Relaxed surfaces of MnPdO4 (P21/c)

Miller indices refer to the conventional cell with roughly a = 5.5 Å, b = 4.5 Å, c = 5.5 Å, beta = 112.1°. A slab's termination, or an adsorbate's site, needn't be the most stable one. Unless it was free, the lattice is the bulk crystal's, which may come from another functional.

A (11-1) slab (8 Mn, 32 O and 8 Pd atoms), relaxed in r2SCAN:
48
Lattice="5.9493 0 0 -2.9553 6.2957 0 0 0 26.1936" pbc="T T F"
O 3.069 3.128 7.146
O -0.078 3.317 7.152
O 1.379 1.205 8.117
O 4.58 1.232 8.097
Pd 2.973 0.025 8.294
Mn -1.481 3.166 8.255
Pd 1.507 3.169 8.347
O -1.602 5.117 8.296
O 1.624 5.144 8.262
Mn -0.006 0.05 8.551
O -0.07 3.145 9.531
O 3.077 3.043 9.599
O 3.058 0.182 10.34
O -0.064 0.278 10.311
O -1.533 4.476 11.333
O 1.577 4.514 11.302
Pd 0.018 3.271 11.487
Mn 2.994 3.269 11.457
Pd 1.513 0.124 11.554
Mn 4.435 0.127 11.58
O 4.397 2.038 11.705
O 1.582 2.079 11.66
O 5.881 0.026 12.758
O 0.101 6.276 12.796
O 0.096 3.485 13.434
O 2.921 3.53 13.396
O 4.395 1.431 14.532
O 1.579 1.473 14.488
Pd -1.485 3.387 14.638
Mn 1.542 3.384 14.613
Pd 0.009 0.239 14.705
Mn 2.983 0.242 14.736
O -1.394 5.33 14.859
O 1.444 5.292 14.89
O 0.091 3.233 15.881
O 2.919 3.328 15.852
O 2.9 0.467 16.593
O 0.098 0.365 16.661
Mn 0.033 3.46 17.641
Pd 4.47 0.341 17.845
Mn 1.509 0.345 17.937
Pd 3.004 3.486 17.898
O -1.326 4.689 17.896
O 1.397 4.662 17.931
O 1.397 2.278 18.095
O 4.598 2.305 18.075
O 0.105 0.194 19.041
O 2.907 0.383 19.046

A (11-1) slab with H2O added as an adsorbate (2 H, 8 Mn, 33 O and 8 Pd atoms, net moment 1.8 μB), relaxed in r2SCAN with the first 34 atoms held:
51
Lattice="5.9493 0 0 -2.9553 6.2957 0 0 0 26.1936" pbc="T T F"
O 3.069 3.128 5.896
O -0.078 3.317 5.902
O 4.58 1.232 6.847
O 1.379 1.205 6.867
Pd 2.973 0.025 7.044
Mn -1.481 3.166 7.005
O -1.602 5.117 7.046
O 1.624 5.144 7.012
Pd 1.507 3.169 7.097
Mn -0.006 0.05 7.301
O 3.077 3.043 8.349
O -0.07 3.145 8.281
O 3.058 0.182 9.09
O -0.064 0.278 9.061
O -1.533 4.476 10.083
O 1.577 4.514 10.052
Pd 0.018 3.271 10.237
Mn 2.994 3.269 10.207
Pd 1.513 0.124 10.304
Mn 4.435 0.127 10.33
O 1.582 2.079 10.41
O 4.397 2.038 10.455
O 5.881 0.026 11.508
O 0.101 6.276 11.546
O 2.921 3.53 12.146
O 0.096 3.485 12.184
O 1.579 1.473 13.238
O 4.395 1.431 13.282
Pd -1.485 3.387 13.388
Mn 1.542 3.384 13.363
Pd 0.009 0.239 13.455
Mn 2.983 0.242 13.486
O -1.394 5.33 13.609
O 1.444 5.292 13.64
O 0.089 3.226 14.614
O 2.915 3.296 14.617
O 0.097 0.43 15.406
O 2.911 0.511 15.355
Mn 0.019 3.463 16.366
O -1.345 4.716 16.524
Mn 1.561 0.354 16.638
Pd 4.45 0.356 16.594
Pd 2.994 3.512 16.631
O 1.386 4.683 16.583
O 1.397 2.292 16.849
O 4.584 2.318 16.817
O 2.897 0.351 17.806
O 0.067 0.212 17.889
H 3.012 5.608 18.308
O 3.076 3.846 18.545
H 2.392 3.281 18.933

A (11-1) slab with H2O added as an adsorbate (2 H, 8 Mn, 33 O and 8 Pd atoms, net moment 0.5 μB), relaxed in r2SCAN with the first 34 atoms held:
51
Lattice="5.9493 0 0 -2.9553 6.2957 0 0 0 26.1936" pbc="T T F"
O 3.069 3.128 5.896
O -0.078 3.317 5.902
O 4.58 1.232 6.847
O 1.379 1.205 6.867
Pd 2.973 0.025 7.044
Mn -1.481 3.166 7.005
O -1.602 5.117 7.046
O 1.624 5.144 7.012
Pd 1.507 3.169 7.097
Mn -0.006 0.05 7.301
O 3.077 3.043 8.349
O -0.07 3.145 8.281
O 3.058 0.182 9.09
O -0.064 0.278 9.061
O -1.533 4.476 10.083
O 1.577 4.514 10.052
Pd 0.018 3.271 10.237
Mn 2.994 3.269 10.207
Pd 1.513 0.124 10.304
Mn 4.435 0.127 10.33
O 1.582 2.079 10.41
O 4.397 2.038 10.455
O 5.881 0.026 11.508
O 0.101 6.276 11.546
O 2.921 3.53 12.146
O 0.096 3.485 12.184
O 1.579 1.473 13.238
O 4.395 1.431 13.282
Pd -1.485 3.387 13.388
Mn 1.542 3.384 13.363
Pd 0.009 0.239 13.455
Mn 2.983 0.242 13.486
O -1.394 5.33 13.609
O 1.444 5.292 13.64
O 0.091 3.215 14.648
O 2.925 3.266 14.584
O 2.903 0.503 15.341
O 0.092 0.485 15.385
O -1.377 4.714 16.373
O 1.44 4.68 16.401
Mn 0.018 3.482 16.49
Pd 4.473 0.336 16.573
Pd 3.002 3.479 16.578
Mn 1.501 0.331 16.655
O 1.426 2.273 16.898
O 4.557 2.295 16.854
O 0.097 0.142 17.768
O 2.909 0.211 17.813
H -0.012 4.988 18.406
O -0.065 3.979 18.469
H 0.723 3.661 18.926

A (11-1) slab with NH3 added as an adsorbate (3 H, 8 Mn, 1 N, 32 O and 8 Pd atoms, net moment 1.7 μB), relaxed in r2SCAN with the first 34 atoms held:
52
Lattice="5.9493 0 0 -2.9553 6.2957 0 0 0 26.1936" pbc="T T F"
O 3.069 3.128 5.896
O -0.078 3.317 5.902
O 4.58 1.232 6.847
O 1.379 1.205 6.867
Pd 2.973 0.025 7.044
Mn -1.481 3.166 7.005
O -1.602 5.117 7.046
O 1.624 5.144 7.012
Pd 1.507 3.169 7.097
Mn -0.006 0.05 7.301
O 3.077 3.043 8.349
O -0.07 3.145 8.281
O 3.058 0.182 9.09
O -0.064 0.278 9.061
O -1.533 4.476 10.083
O 1.577 4.514 10.052
Pd 0.018 3.271 10.237
Mn 2.994 3.269 10.207
Pd 1.513 0.124 10.304
Mn 4.435 0.127 10.33
O 1.582 2.079 10.41
O 4.397 2.038 10.455
O 5.881 0.026 11.508
O 0.101 6.276 11.546
O 2.921 3.53 12.146
O 0.096 3.485 12.184
O 1.579 1.473 13.238
O 4.395 1.431 13.282
Pd -1.485 3.387 13.388
Mn 1.542 3.384 13.363
Pd 0.009 0.239 13.455
Mn 2.983 0.242 13.486
O -1.394 5.33 13.609
O 1.444 5.292 13.64
O 0.09 3.222 14.606
O 2.921 3.282 14.625
O 2.901 0.494 15.34
O 0.098 0.425 15.402
Mn 0.027 3.473 16.344
Pd 4.465 0.363 16.594
Pd 2.996 3.512 16.602
O -1.335 4.708 16.558
O 1.389 4.69 16.601
Mn 1.518 0.362 16.674
O 1.388 2.309 16.846
O 4.593 2.326 16.827
O 0.099 0.206 17.833
O 2.902 0.37 17.826
N 3.022 3.816 18.597
H 3.059 4.856 18.64
H 2.173 3.422 18.987
H 3.84 3.36 18.985

A (11-1) slab (8 Mn, 32 O and 8 Pd atoms), relaxed in HSE06+D4 with the first 34 atoms held:
48
Lattice="5.9493 0 0 -2.9553 6.2957 0 0 0 26.1936" pbc="T T F"
O 3.069 3.128 5.896
O -0.078 3.317 5.902
O 4.58 1.232 6.847
O 1.379 1.205 6.867
Pd 2.973 0.025 7.044
Mn -1.481 3.166 7.005
O -1.602 5.117 7.046
O 1.624 5.144 7.012
Pd 1.507 3.169 7.097
Mn -0.006 0.05 7.301
O 3.077 3.043 8.349
O -0.07 3.145 8.281
O 3.058 0.182 9.09
O -0.064 0.278 9.061
O -1.533 4.476 10.083
O 1.577 4.514 10.052
Pd 0.018 3.271 10.237
Mn 2.994 3.269 10.207
Pd 1.513 0.124 10.304
Mn 4.435 0.127 10.33
O 1.582 2.079 10.41
O 4.397 2.038 10.455
O 5.881 0.026 11.508
O 0.101 6.276 11.546
O 2.921 3.53 12.146
O 0.096 3.485 12.184
O 1.579 1.473 13.238
O 4.395 1.431 13.282
Pd -1.485 3.387 13.388
Mn 1.542 3.384 13.363
Pd 0.009 0.239 13.455
Mn 2.983 0.242 13.486
O -1.394 5.33 13.609
O 1.444 5.292 13.64
O 0.08 3.245 14.611
O 2.929 3.332 14.569
O 2.909 0.459 15.321
O 0.071 0.378 15.393
Mn 0.046 3.456 16.368
Mn 1.461 0.337 16.601
Pd 4.482 0.337 16.565
Pd 3.018 3.484 16.618
O -1.319 4.69 16.617
O 1.416 4.661 16.638
O 1.424 2.264 16.788
O 4.6 2.295 16.764
O 0.093 0.202 17.744
O 2.95 0.34 17.801

A (11-1) slab with H2O added as an adsorbate (2 H, 8 Mn, 33 O and 8 Pd atoms, net moment 2 μB), relaxed in HSE06+D4 with the first 34 atoms held:
51
Lattice="5.9493 0 0 -2.9553 6.2957 0 0 0 26.1936" pbc="T T F"
O 3.069 3.128 5.896
O -0.078 3.317 5.902
O 4.58 1.232 6.847
O 1.379 1.205 6.867
Pd 2.973 0.025 7.044
Mn -1.481 3.166 7.005
O -1.602 5.117 7.046
O 1.624 5.144 7.012
Pd 1.507 3.169 7.097
Mn -0.006 0.05 7.301
O 3.077 3.043 8.349
O -0.07 3.145 8.281
O 3.058 0.182 9.09
O -0.064 0.278 9.061
O -1.533 4.476 10.083
O 1.577 4.514 10.052
Pd 0.018 3.271 10.237
Mn 2.994 3.269 10.207
Pd 1.513 0.124 10.304
Mn 4.435 0.127 10.33
O 1.582 2.079 10.41
O 4.397 2.038 10.455
O 5.881 0.026 11.508
O 0.101 6.276 11.546
O 2.921 3.53 12.146
O 0.096 3.485 12.184
O 1.579 1.473 13.238
O 4.395 1.431 13.282
Pd -1.485 3.387 13.388
Mn 1.542 3.384 13.363
Pd 0.009 0.239 13.455
Mn 2.983 0.242 13.486
O -1.394 5.33 13.609
O 1.444 5.292 13.64
O 0.084 3.225 14.6
O 2.947 3.212 14.59
O 2.913 0.49 15.293
O 0.083 0.503 15.353
O -1.399 4.686 16.283
O 1.465 4.667 16.327
Pd 4.478 0.321 16.519
Mn 0.025 3.486 16.46
Pd 3.005 3.468 16.45
Mn 1.487 0.303 16.589
O 1.456 2.288 16.809
O 4.536 2.289 16.764
O 0.091 0.133 17.704
O 2.917 0.138 17.748
H -0.027 5.127 18.214
O -0.079 4.045 18.338
H 0.66 3.725 18.862

A (11-1) slab with NH3 added as an adsorbate (3 H, 8 Mn, 1 N, 32 O and 8 Pd atoms, net moment 2 μB), relaxed in HSE06+D4 with the first 34 atoms held:
52
Lattice="5.9493 0 0 -2.9553 6.2957 0 0 0 26.1936" pbc="T T F"
O 3.069 3.128 5.896
O -0.078 3.317 5.902
O 4.58 1.232 6.847
O 1.379 1.205 6.867
Pd 2.973 0.025 7.044
Mn -1.481 3.166 7.005
O -1.602 5.117 7.046
O 1.624 5.144 7.012
Pd 1.507 3.169 7.097
Mn -0.006 0.05 7.301
O 3.077 3.043 8.349
O -0.07 3.145 8.281
O 3.058 0.182 9.09
O -0.064 0.278 9.061
O -1.533 4.476 10.083
O 1.577 4.514 10.052
Pd 0.018 3.271 10.237
Mn 2.994 3.269 10.207
Pd 1.513 0.124 10.304
Mn 4.435 0.127 10.33
O 1.582 2.079 10.41
O 4.397 2.038 10.455
O 5.881 0.026 11.508
O 0.101 6.276 11.546
O 2.921 3.53 12.146
O 0.096 3.485 12.184
O 1.579 1.473 13.238
O 4.395 1.431 13.282
Pd -1.485 3.387 13.388
Mn 1.542 3.384 13.363
Pd 0.009 0.239 13.455
Mn 2.983 0.242 13.486
O -1.394 5.33 13.609
O 1.444 5.292 13.64
O 0.078 3.235 14.58
O 2.93 3.303 14.591
O 2.913 0.485 15.313
O 0.087 0.429 15.369
Mn 0.025 3.467 16.318
O -1.352 4.688 16.5
O 1.404 4.681 16.531
Mn 1.517 0.348 16.627
Pd 4.465 0.353 16.551
Pd 2.994 3.507 16.553
O 4.577 2.319 16.746
O 1.404 2.315 16.77
O 0.086 0.197 17.769
O 2.908 0.348 17.763
N 3.018 3.832 18.513
H 3.044 4.876 18.542
H 2.179 3.436 18.918
H 3.838 3.394 18.912
